Relaxed structures from a DFT study of Si2H6 adsorbed on Mo(110) precovered with 3.6 Br per nm²

They can include metastable forms and reference structures, such as a clean host or a free molecule. Learned potentials proposed many of the starting structures, and made any amorphous part.

A slab (Br4H6Mo64Si2), relaxed in rev-vdW-DF2 with the first 32 atoms held:
76
Lattice="10.9074 0 0 -3.6358 10.2836 0 0 0 25" pbc="T T F"
Mo 0 0 6
Mo 2.727 0 6
Mo 5.454 0 6
Mo 8.181 0 6
Mo -0.909 2.571 6
Mo 1.818 2.571 6
Mo 4.545 2.571 6
Mo 7.272 2.571 6
Mo -1.818 5.142 6
Mo 0.909 5.142 6
Mo 3.636 5.142 6
Mo 6.363 5.142 6
Mo -2.727 7.713 6
Mo 0 7.713 6
Mo 2.727 7.713 6
Mo 5.454 7.713 6
Mo 0.909 1.285 8.226
Mo 3.636 1.285 8.226
Mo 6.363 1.285 8.226
Mo 9.089 1.285 8.226
Mo 0 3.856 8.226
Mo 2.727 3.856 8.226
Mo 5.454 3.856 8.226
Mo 8.181 3.856 8.226
Mo -0.909 6.427 8.226
Mo 1.818 6.427 8.226
Mo 4.545 6.427 8.226
Mo 7.272 6.427 8.226
Mo -1.818 8.998 8.226
Mo 0.909 8.998 8.226
Mo 3.636 8.998 8.226
Mo 6.363 8.998 8.226
Mo 9.995 2.551 10.446
Mo -1.814 5.163 10.447
Mo 3.641 5.162 10.45
Mo 2.739 7.722 10.45
Mo 8.168 7.715 10.443
Mo -3.622 10.277 10.45
Mo 2.73 0.011 10.467
Mo 1.814 2.572 10.478
Mo 4.539 2.551 10.452
Mo 7.265 2.573 10.467
Mo 0.916 5.14 10.468
Mo 6.366 5.14 10.475
Mo 0.003 7.718 10.478
Mo 5.449 7.698 10.458
Mo 1.805 10.277 10.452
Mo 4.542 10.278 10.478
Mo 3.735 1.236 12.648
Mo 6.333 1.348 12.646
Mo 9.18 1.254 12.64
Mo 0.875 1.367 12.637
Mo 2.744 3.823 12.601
Mo 8.209 3.808 12.61
Mo -0.027 3.909 12.611
Mo 5.44 3.896 12.599
Mo 1.85 6.371 12.643
Mo 7.303 6.352 12.639
Mo -1.002 6.47 12.647
Mo 4.443 6.483 12.64
Mo 0.923 9.001 12.605
Mo 3.626 9.001 12.601
Mo -1.77 8.985 12.665
Mo 6.34 9.01 12.656
H -1.465 9.037 14.483
H 5.966 9.19 14.451
Br 7.864 2.136 14.743
Br 2.467 2.208 14.733
Br 5.704 5.528 14.726
Br 0.335 5.583 14.738
Si -3.191 9.131 14.82
H 0.423 0.156 15.569
H 8.396 6.262 16.238
Si 7.909 7.62 16.628
H 6.613 7.477 17.363
H -1.994 8.219 17.563

A slab (Br4H6Mo64Si2), relaxed in rev-vdW-DF2 with the first 32 atoms held:
76
Lattice="10.9074 0 0 -3.6358 10.2836 0 0 0 25" pbc="T T F"
Mo 0 0 6
Mo 2.727 0 6
Mo 5.454 0 6
Mo 8.181 0 6
Mo -0.909 2.571 6
Mo 1.818 2.571 6
Mo 4.545 2.571 6
Mo 7.272 2.571 6
Mo -1.818 5.142 6
Mo 0.909 5.142 6
Mo 3.636 5.142 6
Mo 6.363 5.142 6
Mo -2.727 7.713 6
Mo 0 7.713 6
Mo 2.727 7.713 6
Mo 5.454 7.713 6
Mo 0.909 1.285 8.226
Mo 3.636 1.285 8.226
Mo 6.363 1.285 8.226
Mo 9.089 1.285 8.226
Mo 0 3.856 8.226
Mo 2.727 3.856 8.226
Mo 5.454 3.856 8.226
Mo 8.181 3.856 8.226
Mo -0.909 6.427 8.226
Mo 1.818 6.427 8.226
Mo 4.545 6.427 8.226
Mo 7.272 6.427 8.226
Mo -1.818 8.998 8.226
Mo 0.909 8.998 8.226
Mo 3.636 8.998 8.226
Mo 6.363 8.998 8.226
Mo 0.003 0.003 10.448
Mo -0.895 2.576 10.447
Mo 9.077 5.138 10.447
Mo 8.176 7.705 10.439
Mo 2.743 0.017 10.462
Mo 5.467 0.007 10.46
Mo 1.818 2.575 10.474
Mo 4.535 2.562 10.455
Mo 7.272 2.562 10.469
Mo 6.361 5.136 10.472
Mo 0.909 5.151 10.469
Mo 3.645 5.152 10.453
Mo -0.002 7.725 10.483
Mo 2.714 7.708 10.458
Mo 5.438 7.696 10.46
Mo 4.547 10.271 10.484
Mo 3.717 1.212 12.638
Mo 0.842 1.349 12.638
Mo 6.28 1.371 12.646
Mo 5.524 3.845 12.612
Mo 8.239 3.823 12.601
Mo -0.059 3.892 12.601
Mo 2.659 3.873 12.611
Mo 1.901 6.346 12.644
Mo 7.333 6.369 12.634
Mo 4.462 6.508 12.634
Mo -1.825 9.039 12.63
Mo 0.873 8.996 12.649
Mo 3.677 9.004 12.648
Mo 6.385 8.958 12.635
Mo 9.128 1.273 12.651
Mo -0.95 6.445 12.652
H -1.462 9.209 14.42
H 6.094 8.901 14.464
Br 7.541 0.496 14.741
Br 2.43 2.208 14.712
Br 5.732 5.526 14.71
Br 0.654 7.223 14.743
Si -3.152 9.085 14.824
H 0.358 0.08 15.614
H 8.572 6.17 16.087
Si 8.097 7.51 16.552
H 6.848 7.332 17.358
H -1.759 8.095 17.445

A slab (Br4H6Mo64Si2), relaxed in rev-vdW-DF2 with the first 32 atoms held:
76
Lattice="10.9074 0 0 -3.6358 10.2836 0 0 0 25" pbc="T T F"
Mo 0 0 6
Mo 2.727 0 6
Mo 5.454 0 6
Mo 8.181 0 6
Mo -0.909 2.571 6
Mo 1.818 2.571 6
Mo 4.545 2.571 6
Mo 7.272 2.571 6
Mo -1.818 5.142 6
Mo 0.909 5.142 6
Mo 3.636 5.142 6
Mo 6.363 5.142 6
Mo -2.727 7.713 6
Mo 0 7.713 6
Mo 2.727 7.713 6
Mo 5.454 7.713 6
Mo 0.909 1.285 8.226
Mo 3.636 1.285 8.226
Mo 6.363 1.285 8.226
Mo 9.089 1.285 8.226
Mo 0 3.856 8.226
Mo 2.727 3.856 8.226
Mo 5.454 3.856 8.226
Mo 8.181 3.856 8.226
Mo -0.909 6.427 8.226
Mo 1.818 6.427 8.226
Mo 4.545 6.427 8.226
Mo 7.272 6.427 8.226
Mo -1.818 8.998 8.226
Mo 0.909 8.998 8.226
Mo 3.636 8.998 8.226
Mo 6.363 8.998 8.226
Mo -0.89 2.575 10.447
Mo 9.071 5.136 10.446
Mo -2.708 7.718 10.447
Mo 7.253 10.28 10.448
Mo 2.726 0.008 10.472
Mo 5.465 0.013 10.457
Mo 1.821 2.575 10.471
Mo 4.534 2.558 10.457
Mo 7.273 2.563 10.472
Mo 0.909 5.15 10.473
Mo 6.359 5.138 10.469
Mo 3.645 5.155 10.461
Mo 0.005 7.716 10.469
Mo 2.717 7.7 10.461
Mo 5.453 7.705 10.473
Mo 4.541 10.28 10.47
Mo 3.711 1.207 12.649
Mo 0.861 1.308 12.638
Mo 9.137 1.263 12.638
Mo 6.288 1.364 12.649
Mo 5.516 3.842 12.614
Mo 8.236 3.831 12.59
Mo -0.052 3.881 12.593
Mo 2.662 3.869 12.619
Mo -0.956 6.447 12.634
Mo 7.319 6.406 12.634
Mo -1.874 9.023 12.59
Mo 0.847 9.013 12.614
Mo 3.7 8.986 12.62
Mo 6.415 8.973 12.594
Mo 1.891 6.353 12.656
Mo 4.472 6.505 12.652
Br 7.625 0.431 14.714
Br 2.377 2.133 14.718
Br 5.827 5.543 14.711
Br 0.525 7.316 14.713
H 2.78 5.144 15.861
H 4.899 8.016 16.793
H 2.565 8.656 16.953
Si 2.972 5.507 17.298
Si 3.616 7.753 17.513
H 4.015 4.611 17.884
H 1.684 5.276 18.022
H 3.805 8.089 18.956

A slab (Br4H6Mo64Si2), relaxed in rev-vdW-DF2 with the first 32 atoms held:
76
Lattice="10.9074 0 0 -3.6358 10.2836 0 0 0 27.5" pbc="T T F"
Mo 0 0 6
Mo 2.727 0 6
Mo 5.454 0 6
Mo 8.181 0 6
Mo -0.909 2.571 6
Mo 1.818 2.571 6
Mo 4.545 2.571 6
Mo 7.272 2.571 6
Mo -1.818 5.142 6
Mo 0.909 5.142 6
Mo 3.636 5.142 6
Mo 6.363 5.142 6
Mo -2.727 7.713 6
Mo 0 7.713 6
Mo 2.727 7.713 6
Mo 5.454 7.713 6
Mo 0.909 1.285 8.226
Mo 3.636 1.285 8.226
Mo 6.363 1.285 8.226
Mo 9.089 1.285 8.226
Mo 0 3.856 8.226
Mo 2.727 3.856 8.226
Mo 5.454 3.856 8.226
Mo 8.181 3.856 8.226
Mo -0.909 6.427 8.226
Mo 1.818 6.427 8.226
Mo 4.545 6.427 8.226
Mo 7.272 6.427 8.226
Mo -1.818 8.998 8.226
Mo 0.909 8.998 8.226
Mo 3.636 8.998 8.226
Mo 6.363 8.998 8.226
Mo -0.89 2.574 10.449
Mo 9.071 5.138 10.449
Mo 7.252 10.28 10.45
Mo 2.725 0.006 10.474
Mo 5.463 0.013 10.458
Mo 1.823 2.573 10.472
Mo 4.536 2.559 10.459
Mo 7.273 2.564 10.473
Mo 0.907 5.148 10.473
Mo 6.358 5.139 10.472
Mo 3.644 5.154 10.459
Mo -2.709 7.717 10.45
Mo 0.006 7.715 10.472
Mo 2.718 7.701 10.458
Mo 5.455 7.707 10.475
Mo 4.54 10.281 10.473
Mo 0.861 1.31 12.64
Mo 9.137 1.264 12.642
Mo 5.514 3.841 12.621
Mo 8.231 3.832 12.594
Mo -0.052 3.882 12.594
Mo 2.667 3.872 12.621
Mo 7.319 6.402 12.639
Mo -0.956 6.45 12.643
Mo -1.867 9.024 12.591
Mo 0.85 9.014 12.621
Mo 3.696 8.981 12.622
Mo 6.416 8.974 12.6
Mo 3.713 1.206 12.656
Mo 6.286 1.365 12.657
Mo 1.895 6.349 12.658
Mo 4.468 6.507 12.657
Br 7.622 0.417 14.725
Br 2.371 2.149 14.721
Br 5.806 5.567 14.725
Br 0.554 7.3 14.722
H 6.752 8.985 15.881
Si 7.143 8.713 17.306
H 7.736 7.343 17.369
H -2.716 9.704 17.696
H 4.229 7.9 18.301
Si 5.281 8.873 18.726
H 4.705 10.249 18.67
H 5.672 8.572 20.135

A slab (Br4H6Mo64Si2), relaxed in rev-vdW-DF2 with the first 32 atoms held:
76
Lattice="10.9074 0 0 -3.6358 10.2836 0 0 0 27.5" pbc="T T F"
Mo 0 0 6
Mo 2.727 0 6
Mo 5.454 0 6
Mo 8.181 0 6
Mo -0.909 2.571 6
Mo 1.818 2.571 6
Mo 4.545 2.571 6
Mo 7.272 2.571 6
Mo -1.818 5.142 6
Mo 0.909 5.142 6
Mo 3.636 5.142 6
Mo 6.363 5.142 6
Mo -2.727 7.713 6
Mo 0 7.713 6
Mo 2.727 7.713 6
Mo 5.454 7.713 6
Mo 0.909 1.285 8.226
Mo 3.636 1.285 8.226
Mo 6.363 1.285 8.226
Mo 9.089 1.285 8.226
Mo 0 3.856 8.226
Mo 2.727 3.856 8.226
Mo 5.454 3.856 8.226
Mo 8.181 3.856 8.226
Mo -0.909 6.427 8.226
Mo 1.818 6.427 8.226
Mo 4.545 6.427 8.226
Mo 7.272 6.427 8.226
Mo -1.818 8.998 8.226
Mo 0.909 8.998 8.226
Mo 3.636 8.998 8.226
Mo 6.363 8.998 8.226
Mo -0.891 2.575 10.448
Mo 9.071 5.138 10.448
Mo 7.253 10.279 10.449
Mo 2.725 0.007 10.474
Mo 5.463 0.013 10.458
Mo 1.822 2.574 10.47
Mo 4.535 2.558 10.458
Mo 7.272 2.564 10.472
Mo 0.908 5.149 10.472
Mo 6.359 5.139 10.472
Mo 3.645 5.155 10.459
Mo -2.708 7.718 10.45
Mo 0.004 7.716 10.47
Mo 2.717 7.7 10.458
Mo 5.454 7.705 10.473
Mo 4.541 10.28 10.47
Mo 0.862 1.309 12.638
Mo 9.134 1.264 12.637
Mo 5.516 3.842 12.616
Mo 8.233 3.832 12.592
Mo -0.054 3.882 12.592
Mo 2.664 3.869 12.616
Mo -0.954 6.448 12.638
Mo 7.317 6.406 12.64
Mo -1.873 9.025 12.596
Mo 0.847 9.012 12.615
Mo 3.697 8.984 12.614
Mo 6.414 8.973 12.595
Mo 3.709 1.208 12.653
Mo 6.289 1.363 12.653
Mo 1.893 6.349 12.652
Mo 4.472 6.506 12.654
Br 7.628 0.411 14.717
Br 2.377 2.152 14.721
Br 5.807 5.558 14.723
Br 0.564 7.295 14.715
H 6.651 8.53 16.348
H -1.892 9.055 16.427
H 0.11 0.443 17.076
Si -3.204 9.27 17.113
Si 7.808 8.503 19.331
H 8.134 7.048 19.362
H 6.499 8.716 20.016
H -2.043 9.248 20.076
